Relaxed structures from a DFT study of Co at the coincidence interface of Mo(110) with O-terminated α-quartz SiO2(0001)

They can include metastable forms and reference structures, such as a clean host or a free molecule. Learned potentials proposed many of the starting structures, and made any amorphous part.

A periodic cell (CoMo101O72Si30, net moment 1.7 μB), relaxed in r2SCAN with the first 35 atoms held:
204
Lattice="-5.4572 7.7176 0 -11.8239 -5.1451 0 0.0711 -0.8247 23.7967" pbc="T T T"
Mo -11.497 -1.322 0.016
Mo -6.066 6.372 0.036
Mo -10.755 -3.882 0.142
Mo -14.227 -1.244 0.085
Mo -3.311 -1.147 0.101
Mo -9.755 1.146 0.109
Mo -10.728 4.047 0.104
Mo -8.928 -1.288 0.152
Mo -15.163 1.236 0.177
Mo -4.249 1.394 0.173
Mo -5.194 3.97 0.153
Si -12.531 -2.792 21.05
Si -7.523 -2.19 21.165
Si -2.848 -1.933 21.163
Si -14.877 1.474 21.179
Si -10.098 1.715 21.177
Si -5.642 1.717 21.191
O -11.284 -2.181 21.86
O -13.486 1.748 22.001
O -7.02 1.66 22.048
O -8.462 -3.113 22.134
O -4.182 -2.129 22.053
O -1.855 1.932 22.136
O -6.837 -1.115 22.19
O -10.925 0.724 22.181
O -9.459 2.805 22.216
O -1.784 -1.354 22.317
O -4.506 1.902 22.337
O -16.039 1.476 22.351
Mo -13.236 3.101 23.634
Mo -7.103 0.399 23.694
Mo -1.542 0.508 23.728
Mo -12.432 0.595 23.664
Mo -7.851 2.904 23.659
Mo -5.852 -2.061 23.792
Mo -11.585 2.62 2.144
Mo -11.58 -5.105 2.208
Mo -9.722 -2.566 2.226
Mo -13.321 0.016 2.228
Mo -10.665 0.046 2.243
Mo -7.889 -0.004 2.249
Mo -5.203 0.037 2.209
Mo -14.247 2.588 2.198
Mo -8.794 2.593 2.157
Mo -6.121 2.617 2.204
Mo -3.34 2.595 2.225
Mo -9.715 5.157 2.216
Mo -7.019 5.182 2.211
Mo -12.468 -2.542 2.253
Mo -7.017 -2.51 2.251
Mo -2.428 0.028 2.281
Mo -4.252 5.175 2.262
Mo -9.742 1.323 4.442
Mo -10.621 3.88 4.438
Mo -7.914 3.881 4.449
Mo -10.626 -3.839 4.469
Mo -11.54 -1.274 4.474
Mo -6.08 -1.273 4.452
Mo -3.365 -1.255 4.466
Mo -14.271 -1.25 4.476
Mo -8.827 -1.245 4.461
Mo -15.182 1.319 4.456
Mo -12.449 1.322 4.458
Mo -7.005 1.315 4.451
Mo -4.277 1.315 4.468
Mo -1.543 1.313 4.459
Mo -13.351 3.881 4.454
Mo -5.185 3.878 4.465
Mo -6.082 6.442 4.473
Mo -11.539 -5.104 6.678
Mo -9.72 -2.551 6.688
Mo -12.45 -2.541 6.668
Mo -6.998 -2.546 6.681
Mo -13.365 0.019 6.676
Mo -10.632 0.042 6.677
Mo -7.907 0.022 6.674
Mo -5.179 0.032 6.683
Mo -2.446 0.016 6.675
Mo -14.275 2.599 6.692
Mo -11.55 2.602 6.696
Mo -8.816 2.612 6.685
Mo -6.093 2.603 6.689
Mo -3.359 2.601 6.685
Mo -9.728 5.159 6.69
Mo -6.996 5.172 6.693
Mo -4.263 5.169 6.7
Mo -10.616 -3.804 8.918
Mo -14.286 -1.278 8.931
Mo -6.071 -1.281 8.91
Mo -3.37 -1.265 8.926
Mo -11.537 -1.227 8.93
Mo -8.861 -1.235 8.913
Mo -15.18 1.315 8.919
Mo -12.455 1.307 8.893
Mo -9.713 1.319 8.934
Mo -7.019 1.331 8.903
Mo -4.22 1.285 8.897
Mo -1.548 1.294 8.918
Mo -6.083 6.469 8.889
Mo -13.377 3.888 8.966
Mo -10.625 3.872 8.952
Mo -7.924 3.901 8.957
Mo -5.164 3.89 8.952
Co -12.463 -2.538 10.759
Mo -11.542 2.462 10.946
Mo -6.999 5.33 10.941
Mo -11.471 -5.083 11.044
Mo -7.907 -0.025 10.97
Mo -5.18 0.061 10.954
Mo -7.106 -2.376 11.109
Mo -13.43 0.04 11.073
Mo -5.982 2.421 11.053
Mo -4.298 5.176 11.142
Mo -2.248 0.162 11.216
Mo -14.238 2.608 11.153
Mo -3.476 2.579 11.234
Mo -9.627 -2.513 11.252
Mo -10.837 -0.104 11.263
Mo -8.803 2.761 11.255
Mo -9.771 4.989 11.262
O -4.057 -0.819 12.486
O -10.166 -4.144 12.571
O -14.735 -0.922 12.566
O -8.993 0.804 12.554
O -12.704 2.754 12.691
O -7.208 2.842 12.719
O -5.824 5.065 12.679
O -5.867 -2.775 12.805
O -10.18 -1.385 12.927
O -12.461 0.076 12.92
O -0.624 0.069 12.877
O -2.963 1.397 12.88
Si -3.679 0.202 13.717
Si -11.924 3.732 13.726
Si -6.478 3.959 13.66
Si -11.159 -4.744 13.793
Si -13.578 -0.736 13.763
Si -9.313 -0.273 13.755
O -12.995 -2.135 14.274
O -15.745 1.737 14.333
O -8 -0.892 14.471
O -10.74 2.96 14.525
O -5.305 3.236 14.498
O -4.944 0.658 14.605
O -2.645 -0.53 14.705
O -7.523 4.613 14.69
O -7.533 -3.443 14.818
O -10.193 0.416 14.909
O -14.193 -0.097 15.107
O -11.503 -3.942 15.152
Si -5.405 1.947 15.463
Si -7.797 -2.052 15.592
Si -10.529 1.808 15.646
Si -8.071 5.834 15.576
Si -12.502 -2.775 15.665
Si -15.223 1.008 15.668
O -4.091 -2.301 16.043
O -6.908 1.717 15.977
O -4.67 5.508 16.426
O -9.122 -2.184 16.476
O -11.871 1.592 16.485
O -11.684 -1.758 16.619
O -6.568 -1.727 16.568
O -1.921 1.847 16.555
O -14.434 1.949 16.724
O -9.347 2.196 16.671
O -4.492 2.243 16.741
O -7.166 6.147 16.866
Si -5.128 -1.975 17.227
Si -7.874 1.909 17.253
Si -10.334 -1.91 17.494
Si -3.11 2.336 17.542
Si -5.707 6.062 17.536
Si -13.046 1.827 17.55
O -11.577 -5.37 18.048
O -4.7 -0.609 17.962
O -14.739 -1.304 18.082
O -7.79 0.564 18.152
O -7.444 3.168 18.168
O -10.556 4.515 18.278
O -10.104 -0.559 18.355
O -12.793 3.201 18.368
O -10.415 -3.127 18.531
O -13.074 0.604 18.601
O -3.23 1.379 18.831
O -5.792 5.101 18.817
Si -10.956 -4.463 19.221
Si -8.78 -0.168 19.206
Si -13.912 -0.593 19.277
Si -4.075 0.082 19.27
Si -11.526 3.673 19.261
Si -6.69 3.901 19.391
O -12.973 -1.699 19.949
O -8.193 -1.514 19.862
O -10.852 2.366 19.909
O -3.002 -0.872 19.981
O -15.194 2.565 20.032
O -5.657 2.942 20.154
O -12.135 -4.15 20.269
O -5.282 0.415 20.298
O -14.858 0.03 20.437
O -8.989 0.819 20.444
O -6.402 -3.135 20.528
O -7.762 4.428 20.48

A periodic cell (CoMo100O72Si30, net moment 1.5 μB), relaxed in r2SCAN with the first 35 atoms held:
203
Lattice="-5.4572 7.7176 0 -11.8239 -5.1451 0 0.0711 -0.8247 23.7967" pbc="T T T"
Mo -11.497 -1.322 0.016
Mo -6.066 6.372 0.036
Mo -10.755 -3.882 0.142
Mo -14.227 -1.244 0.085
Mo -3.311 -1.147 0.101
Mo -9.755 1.146 0.109
Mo -10.728 4.047 0.104
Mo -8.928 -1.288 0.152
Mo -15.163 1.236 0.177
Mo -4.249 1.394 0.173
Mo -5.194 3.97 0.153
Si -12.531 -2.792 21.05
Si -7.523 -2.19 21.165
Si -2.848 -1.933 21.163
Si -14.877 1.474 21.179
Si -10.098 1.715 21.177
Si -5.642 1.717 21.191
O -11.284 -2.181 21.86
O -13.486 1.748 22.001
O -7.02 1.66 22.048
O -8.462 -3.113 22.134
O -4.182 -2.129 22.053
O -1.855 1.932 22.136
O -6.837 -1.115 22.19
O -10.925 0.724 22.181
O -9.459 2.805 22.216
O -1.784 -1.354 22.317
O -4.506 1.902 22.337
O -16.039 1.476 22.351
Mo -13.236 3.101 23.634
Mo -7.103 0.399 23.694
Mo -1.542 0.508 23.728
Mo -12.432 0.595 23.664
Mo -7.851 2.904 23.659
Mo -5.852 -2.061 23.792
Mo -11.586 2.621 2.147
Mo -11.581 -5.103 2.21
Mo -9.724 -2.564 2.229
Mo -13.321 0.015 2.232
Mo -10.666 0.047 2.249
Mo -5.205 0.039 2.211
Mo -14.248 2.587 2.203
Mo -8.797 2.594 2.16
Mo -6.123 2.617 2.209
Mo -3.339 2.596 2.228
Mo -9.716 5.158 2.217
Mo -7.019 5.183 2.212
Mo -12.467 -2.542 2.256
Mo -7.02 -2.51 2.256
Mo -7.891 -0.004 2.253
Mo -2.429 0.029 2.286
Mo -4.254 5.176 2.264
Mo -9.744 1.324 4.447
Mo -10.626 3.881 4.446
Mo -10.632 -3.835 4.476
Mo -14.271 -1.255 4.478
Mo -11.544 -1.274 4.489
Mo -6.082 -1.27 4.459
Mo -3.368 -1.252 4.465
Mo -8.835 -1.24 4.472
Mo -15.181 1.318 4.46
Mo -12.449 1.32 4.468
Mo -7.01 1.316 4.456
Mo -4.276 1.313 4.478
Mo -1.545 1.318 4.467
Mo -13.356 3.887 4.456
Mo -7.92 3.884 4.455
Mo -5.186 3.876 4.467
Mo -6.087 6.446 4.479
Mo -11.547 -5.096 6.682
Mo -12.449 -2.535 6.704
Mo -9.724 -2.546 6.709
Mo -7.007 -2.546 6.679
Mo -13.362 0.016 6.686
Mo -10.641 0.036 6.709
Mo -7.922 0.028 6.689
Mo -5.184 0.033 6.685
Mo -2.44 0.028 6.7
Mo -14.282 2.604 6.689
Mo -11.557 2.602 6.699
Mo -8.831 2.607 6.695
Mo -6.1 2.606 6.686
Mo -3.357 2.602 6.699
Mo -9.731 5.167 6.692
Mo -7.001 5.175 6.69
Mo -4.263 5.168 6.695
Mo -10.625 -3.807 8.928
Mo -14.279 -1.268 8.945
Mo -6.087 -1.287 8.911
Mo -3.374 -1.257 8.924
Mo -8.861 -1.224 8.917
Mo -15.182 1.319 8.885
Mo -12.462 1.313 8.88
Mo -7.024 1.329 8.903
Mo -4.228 1.286 8.899
Mo -5.175 3.902 8.936
Mo -6.084 6.461 8.877
Mo -11.558 -1.25 9.033
Mo -9.77 1.341 8.989
Mo -1.517 1.33 9.007
Mo -13.373 3.876 8.967
Mo -10.636 3.894 8.964
Mo -7.935 3.892 8.959
Co -11.507 2.473 10.877
Mo -6.999 5.322 10.939
Mo -11.477 -5.125 11.029
Mo -7.877 -0.018 10.985
Mo -5.214 0.049 10.956
Mo -13.391 0.123 11.021
Mo -5.985 2.431 11.034
Mo -7.137 -2.402 11.113
Mo -14.229 2.565 11.12
Mo -4.284 5.204 11.122
Mo -9.642 -2.461 11.212
Mo -10.745 -0.024 11.239
Mo -2.288 0.069 11.153
Mo -3.517 2.546 11.207
Mo -8.847 2.75 11.286
Mo -9.798 4.947 11.256
O -10.19 -4.114 12.503
O -14.676 -0.947 12.489
O -4.103 -0.823 12.489
O -12.707 2.784 12.546
O -8.964 0.807 12.593
O -7.217 2.886 12.68
O -5.795 5.072 12.668
O -5.853 -2.799 12.781
O -12.425 0.077 12.845
O -0.627 0.112 12.833
O -2.952 1.384 12.832
O -10.195 -1.377 12.895
Si -11.923 3.675 13.648
Si -6.468 3.974 13.644
Si -13.547 -0.727 13.701
Si -3.672 0.205 13.692
Si -11.162 -4.705 13.754
Si -9.31 -0.303 13.756
O -12.974 -2.109 14.256
O -15.732 1.781 14.288
O -7.999 -0.953 14.445
O -10.754 2.875 14.445
O -5.302 3.227 14.468
O -4.921 0.665 14.603
O -2.633 -0.53 14.674
O -7.506 4.62 14.682
O -7.521 -3.503 14.764
O -10.185 0.361 14.929
O -14.177 -0.054 15.023
O -11.509 -3.93 15.126
Si -5.399 1.95 15.45
Si -12.501 -2.76 15.647
Si -7.789 -2.122 15.558
Si -15.208 1.035 15.615
Si -10.526 1.777 15.618
Si -8.058 5.845 15.561
O -4.072 -2.3 16.038
O -6.903 1.716 15.96
O -9.115 -2.246 16.448
O -4.653 5.529 16.377
O -6.563 -1.787 16.537
O -11.86 1.589 16.476
O -1.928 1.863 16.526
O -11.673 -1.764 16.611
O -9.339 2.198 16.627
O -14.419 1.954 16.688
O -4.499 2.265 16.731
O -7.147 6.165 16.845
Si -5.124 -1.996 17.215
Si -7.874 1.91 17.233
Si -10.315 -1.931 17.472
Si -13.042 1.826 17.532
Si -3.112 2.337 17.528
Si -5.685 6.059 17.507
O -11.556 -5.382 18.047
O -4.726 -0.625 17.96
O -14.738 -1.308 18.08
O -7.786 0.568 18.137
O -7.454 3.166 18.157
O -10.079 -0.572 18.32
O -10.547 4.496 18.27
O -12.792 3.197 18.356
O -10.409 -3.132 18.527
O -13.079 0.603 18.583
O -3.234 1.362 18.802
O -5.775 5.076 18.772
Si -10.951 -4.464 19.219
Si -8.773 -0.167 19.193
Si -13.912 -0.592 19.272
Si -4.086 0.074 19.259
Si -11.528 3.668 19.255
Si -6.686 3.899 19.373
O -8.193 -1.508 19.864
O -10.865 2.363 19.915
O -12.974 -1.695 19.952
O -3.011 -0.873 19.979
O -15.191 2.572 20.039
O -5.661 2.939 20.148
O -12.137 -4.147 20.261
O -5.284 0.418 20.294
O -14.858 0.035 20.429
O -8.995 0.824 20.426
O -6.404 -3.13 20.516
O -7.749 4.439 20.466

A periodic cell (CoMo100O72Si30, net moment 1.6 μB), relaxed in r2SCAN with the first 35 atoms held:
203
Lattice="-5.4572 7.7176 0 -11.8239 -5.1451 0 0.0711 -0.8247 23.7967" pbc="T T T"
Mo -11.497 -1.322 0.016
Mo -6.066 6.372 0.036
Mo -10.755 -3.882 0.142
Mo -14.227 -1.244 0.085
Mo -3.311 -1.147 0.101
Mo -9.755 1.146 0.109
Mo -10.728 4.047 0.104
Mo -8.928 -1.288 0.152
Mo -15.163 1.236 0.177
Mo -4.249 1.394 0.173
Mo -5.194 3.97 0.153
Si -12.531 -2.792 21.05
Si -7.523 -2.19 21.165
Si -2.848 -1.933 21.163
Si -14.877 1.474 21.179
Si -10.098 1.715 21.177
Si -5.642 1.717 21.191
O -11.284 -2.181 21.86
O -13.486 1.748 22.001
O -7.02 1.66 22.048
O -8.462 -3.113 22.134
O -4.182 -2.129 22.053
O -1.855 1.932 22.136
O -6.837 -1.115 22.19
O -10.925 0.724 22.181
O -9.459 2.805 22.216
O -1.784 -1.354 22.317
O -4.506 1.902 22.337
O -16.039 1.476 22.351
Mo -13.236 3.101 23.634
Mo -7.103 0.399 23.694
Mo -1.542 0.508 23.728
Mo -12.432 0.595 23.664
Mo -7.851 2.904 23.659
Mo -5.852 -2.061 23.792
Mo -11.584 2.621 2.145
Mo -11.581 -5.105 2.209
Mo -9.722 -2.567 2.228
Mo -13.32 0.014 2.231
Mo -10.663 0.045 2.247
Mo -5.201 0.036 2.212
Mo -14.245 2.585 2.201
Mo -8.792 2.591 2.159
Mo -6.118 2.616 2.208
Mo -3.337 2.592 2.227
Mo -9.712 5.156 2.217
Mo -7.017 5.182 2.213
Mo -12.468 -2.542 2.255
Mo -7.016 -2.512 2.255
Mo -7.887 -0.006 2.25
Mo -2.426 0.027 2.285
Mo -4.251 5.174 2.265
Mo -9.739 1.318 4.441
Mo -10.616 3.875 4.443
Mo -10.625 -3.835 4.467
Mo -14.265 -1.255 4.482
Mo -11.539 -1.282 4.481
Mo -6.076 -1.276 4.454
Mo -3.362 -1.259 4.468
Mo -8.83 -1.244 4.469
Mo -15.182 1.319 4.458
Mo -12.443 1.315 4.463
Mo -7.004 1.311 4.457
Mo -4.269 1.307 4.476
Mo -1.54 1.311 4.471
Mo -13.35 3.882 4.456
Mo -7.91 3.879 4.455
Mo -5.179 3.872 4.464
Mo -6.082 6.443 4.48
Mo -11.543 -5.105 6.684
Mo -9.722 -2.555 6.7
Mo -6.991 -2.551 6.676
Mo -12.45 -2.548 6.7
Mo -13.358 0.008 6.68
Mo -10.639 0.026 6.704
Mo -7.904 0.017 6.674
Mo -5.163 0.022 6.696
Mo -2.437 0.02 6.701
Mo -14.273 2.598 6.685
Mo -11.544 2.596 6.694
Mo -8.815 2.601 6.688
Mo -6.083 2.598 6.682
Mo -3.355 2.595 6.701
Mo -9.715 5.161 6.696
Mo -6.988 5.169 6.691
Mo -4.255 5.161 6.691
Mo -10.622 -3.817 8.928
Mo -14.277 -1.278 8.935
Mo -6.068 -1.282 8.907
Mo -8.852 -1.242 8.914
Mo -15.178 1.311 8.882
Mo -12.454 1.311 8.883
Mo -9.71 1.301 8.931
Mo -7.003 1.331 8.901
Mo -4.221 1.269 8.896
Mo -5.166 3.901 8.942
Mo -6.073 6.462 8.864
Mo -11.569 -1.267 9.022
Mo -3.312 -1.294 8.976
Mo -1.529 1.313 9.013
Mo -13.367 3.874 8.95
Mo -10.613 3.877 8.956
Mo -7.911 3.867 8.954
Co -7.044 5.301 10.849
Mo -11.542 2.462 10.943
Mo -11.516 -5.161 10.989
Mo -7.875 -0.021 10.971
Mo -5.206 0.049 10.962
Mo -7.1 -2.391 11.085
Mo -13.43 0.082 11.053
Mo -5.952 2.441 11.054
Mo -14.247 2.583 11.138
Mo -4.293 5.224 11.092
Mo -9.587 -2.495 11.227
Mo -10.784 -0.015 11.193
Mo -2.327 0.081 11.182
Mo -3.46 2.529 11.179
Mo -8.772 2.794 11.241
Mo -9.721 4.996 11.285
O -10.232 -4.134 12.51
O -14.71 -0.96 12.493
O -4.079 -0.824 12.524
O -5.831 5.014 12.485
O -8.947 0.792 12.559
O -12.727 2.73 12.685
O -7.223 2.836 12.702
O -5.859 -2.825 12.765
O -0.661 0.02 12.811
O -2.934 1.394 12.826
O -10.178 -1.389 12.876
O -12.443 0 12.857
Si -6.511 4.027 13.561
Si -11.203 -4.753 13.734
Si -13.579 -0.767 13.717
Si -9.315 -0.294 13.732
Si -3.702 0.257 13.701
Si -11.927 3.703 13.711
O -13.04 -2.158 14.281
O -15.781 1.729 14.279
O -8.012 -0.915 14.464
O -4.996 0.775 14.504
O -10.744 2.934 14.509
O -5.37 3.356 14.491
O -7.568 4.765 14.517
O -7.528 -3.456 14.8
O -2.709 -0.411 14.77
O -10.207 0.39 14.883
O -14.185 -0.066 15.031
O -11.539 -3.968 15.105
Si -5.428 2.036 15.417
Si -8.081 5.892 15.536
Si -7.791 -2.071 15.583
Si -15.218 1.025 15.614
Si -10.533 1.78 15.628
Si -12.506 -2.792 15.657
O -4.071 -2.309 16.038
O -6.907 1.764 15.974
O -4.633 5.51 16.41
O -9.101 -2.213 16.487
O -6.551 -1.743 16.542
O -11.871 1.571 16.475
O -11.659 -1.773 16.579
O -1.893 1.837 16.59
O -14.423 1.968 16.664
O -9.353 2.17 16.655
O -4.463 2.276 16.667
O -7.131 6.128 16.807
Si -5.119 -1.996 17.217
Si -7.881 1.903 17.248
Si -10.328 -1.923 17.483
Si -13.055 1.826 17.523
Si -3.115 2.336 17.528
Si -5.688 6.048 17.508
O -11.574 -5.387 18.048
O -4.709 -0.633 17.966
O -14.749 -1.31 18.084
O -7.789 0.548 18.132
O -7.474 3.153 18.184
O -10.104 -0.569 18.341
O -10.555 4.488 18.26
O -12.799 3.195 18.351
O -10.429 -3.135 18.524
O -13.101 0.605 18.577
O -3.273 1.378 18.81
O -5.796 5.077 18.78
Si -10.963 -4.47 19.218
Si -8.783 -0.17 19.196
Si -13.92 -0.595 19.273
Si -4.091 0.073 19.268
Si -11.535 3.664 19.251
Si -6.694 3.894 19.384
O -8.208 -1.511 19.871
O -10.874 2.361 19.919
O -12.975 -1.695 19.95
O -3.006 -0.866 19.984
O -15.198 2.567 20.034
O -5.659 2.94 20.151
O -12.143 -4.151 20.264
O -5.293 0.41 20.3
O -14.86 0.031 20.436
O -8.991 0.833 20.422
O -6.406 -3.125 20.506
O -7.755 4.434 20.478

A periodic cell (CoMo100O72Si30, net moment 1.4 μB), relaxed in r2SCAN with the first 35 atoms held:
203
Lattice="-5.4572 7.7176 0 -11.8239 -5.1451 0 0.0711 -0.8247 23.7967" pbc="T T T"
Mo -11.497 -1.322 0.016
Mo -6.066 6.372 0.036
Mo -10.755 -3.882 0.142
Mo -14.227 -1.244 0.085
Mo -3.311 -1.147 0.101
Mo -9.755 1.146 0.109
Mo -10.728 4.047 0.104
Mo -8.928 -1.288 0.152
Mo -15.163 1.236 0.177
Mo -4.249 1.394 0.173
Mo -5.194 3.97 0.153
Si -12.531 -2.792 21.05
Si -7.523 -2.19 21.165
Si -2.848 -1.933 21.163
Si -14.877 1.474 21.179
Si -10.098 1.715 21.177
Si -5.642 1.717 21.191
O -11.284 -2.181 21.86
O -13.486 1.748 22.001
O -7.02 1.66 22.048
O -8.462 -3.113 22.134
O -4.182 -2.129 22.053
O -1.855 1.932 22.136
O -6.837 -1.115 22.19
O -10.925 0.724 22.181
O -9.459 2.805 22.216
O -1.784 -1.354 22.317
O -4.506 1.902 22.337
O -16.039 1.476 22.351
Mo -13.236 3.101 23.634
Mo -7.103 0.399 23.694
Mo -1.542 0.508 23.728
Mo -12.432 0.595 23.664
Mo -7.851 2.904 23.659
Mo -5.852 -2.061 23.792
Mo -11.59 2.617 2.149
Mo -11.583 -5.108 2.215
Mo -9.728 -2.569 2.232
Mo -13.324 0.012 2.236
Mo -10.671 0.042 2.247
Mo -5.206 0.034 2.209
Mo -14.252 2.584 2.205
Mo -8.797 2.588 2.159
Mo -6.121 2.615 2.209
Mo -3.339 2.591 2.228
Mo -9.717 5.155 2.217
Mo -7.02 5.179 2.213
Mo -12.47 -2.546 2.262
Mo -7.023 -2.515 2.254
Mo -7.895 -0.009 2.252
Mo -2.429 0.026 2.287
Mo -4.254 5.173 2.267
Mo -9.748 1.315 4.448
Mo -10.631 3.87 4.441
Mo -10.634 -3.842 4.483
Mo -14.276 -1.258 4.489
Mo -11.548 -1.281 4.492
Mo -6.087 -1.28 4.455
Mo -3.372 -1.263 4.464
Mo -8.84 -1.247 4.471
Mo -15.188 1.312 4.47
Mo -12.457 1.312 4.47
Mo -7.01 1.309 4.454
Mo -4.275 1.305 4.477
Mo -1.547 1.31 4.472
Mo -13.365 3.878 4.465
Mo -7.92 3.874 4.452
Mo -5.186 3.868 4.468
Mo -6.087 6.44 4.483
Mo -11.553 -5.109 6.7
Mo -9.738 -2.559 6.717
Mo -7.013 -2.56 6.68
Mo -12.457 -2.549 6.707
Mo -13.378 0.008 6.705
Mo -10.658 0.023 6.71
Mo -7.92 0.006 6.68
Mo -5.184 0.024 6.683
Mo -2.437 0.015 6.699
Mo -14.296 2.591 6.706
Mo -11.567 2.593 6.7
Mo -8.829 2.592 6.684
Mo -6.098 2.589 6.685
Mo -3.358 2.586 6.705
Mo -9.736 5.154 6.69
Mo -7.008 5.153 6.678
Mo -4.271 5.159 6.71
Mo -14.288 -1.288 8.946
Mo -6.081 -1.298 8.908
Mo -3.378 -1.273 8.918
Mo -8.867 -1.231 8.924
Mo -15.221 1.313 8.948
Mo -12.49 1.31 8.901
Mo -9.734 1.3 8.93
Mo -7.025 1.324 8.905
Mo -4.217 1.261 8.908
Mo -10.639 3.864 8.942
Mo -6.113 6.427 8.882
Mo -10.619 -3.805 8.976
Mo -11.571 -1.273 9.04
Mo -1.514 1.292 9.007
Mo -13.398 3.876 8.977
Mo -7.939 3.884 8.953
Mo -5.18 3.876 8.952
Co -11.478 -5.292 10.793
Mo -11.551 2.471 10.947
Mo -7.873 -0.01 10.971
Mo -5.205 0.021 10.962
Mo -5.968 2.419 11.045
Mo -7.023 5.324 10.968
Mo -7.106 -2.405 11.098
Mo -13.444 0.09 11.053
Mo -4.294 5.103 11.126
Mo -10.834 -0.019 11.213
Mo -2.139 0.098 11.202
Mo -3.512 2.542 11.226
Mo -14.286 2.632 11.247
Mo -8.823 2.734 11.239
Mo -9.764 5.002 11.248
Mo -9.595 -2.541 11.274
O -14.693 -0.977 12.514
O -4.112 -0.839 12.5
O -0.435 0.213 12.55
O -8.88 0.831 12.589
O -12.701 2.731 12.703
O -7.187 2.923 12.669
O -5.805 5.138 12.69
O -9.865 -3.947 12.774
O -5.868 -2.809 12.787
O -10.195 -1.307 12.839
O -2.896 1.354 12.828
O -12.449 0.037 12.86
Si -11.066 -4.686 13.623
Si -13.563 -0.756 13.73
Si -9.294 -0.273 13.73
Si -3.637 0.186 13.686
Si -11.897 3.702 13.73
Si -6.442 3.997 13.651
O -15.765 1.716 14.208
O -12.999 -2.141 14.267
O -8.012 -0.961 14.437
O -10.693 2.928 14.494
O -5.274 3.225 14.452
O -2.569 -0.563 14.627
O -4.866 0.666 14.611
O -7.48 4.592 14.722
O -7.465 -3.483 14.857
O -10.173 0.39 14.9
O -11.558 -4.018 15.032
O -14.191 -0.071 15.039
Si -5.369 1.954 15.445
Si -12.488 -2.838 15.621
Si -7.774 -2.082 15.589
Si -15.228 1.048 15.57
Si -10.501 1.788 15.632
Si -8.036 5.841 15.564
O -4.067 -2.27 16.024
O -6.87 1.704 15.961
O -4.659 5.551 16.366
O -9.085 -2.229 16.488
O -6.545 -1.7 16.546
O -11.849 1.59 16.465
O -1.908 1.814 16.536
O -11.647 -1.836 16.574
O -14.418 1.975 16.632
O -9.315 2.178 16.651
O -4.473 2.273 16.727
O -7.152 6.178 16.862
Si -5.112 -1.97 17.212
Si -7.842 1.895 17.238
Si -10.315 -1.937 17.478
Si -13.052 1.835 17.498
Si -3.086 2.329 17.525
Si -5.681 6.072 17.506
O -11.547 -5.371 18.048
O -4.688 -0.615 17.966
O -14.712 -1.313 18.066
O -7.774 0.553 18.143
O -7.423 3.155 18.156
O -10.555 4.504 18.248
O -10.094 -0.566 18.317
O -12.794 3.2 18.337
O -10.404 -3.121 18.551
O -13.095 0.617 18.558
O -3.224 1.38 18.818
O -5.763 5.084 18.77
Si -10.949 -4.459 19.227
Si -8.782 -0.169 19.19
Si -11.532 3.671 19.239
Si -13.904 -0.586 19.262
Si -4.069 0.088 19.268
Si -6.672 3.905 19.372
O -8.213 -1.508 19.875
O -10.868 2.373 19.918
O -12.966 -1.684 19.956
O -2.999 -0.856 19.996
O -15.19 2.578 20.047
O -5.654 2.951 20.163
O -12.141 -4.149 20.264
O -5.282 0.422 20.291
O -14.853 0.039 20.421
O -8.997 0.83 20.419
O -6.407 -3.121 20.498
O -7.749 4.446 20.454
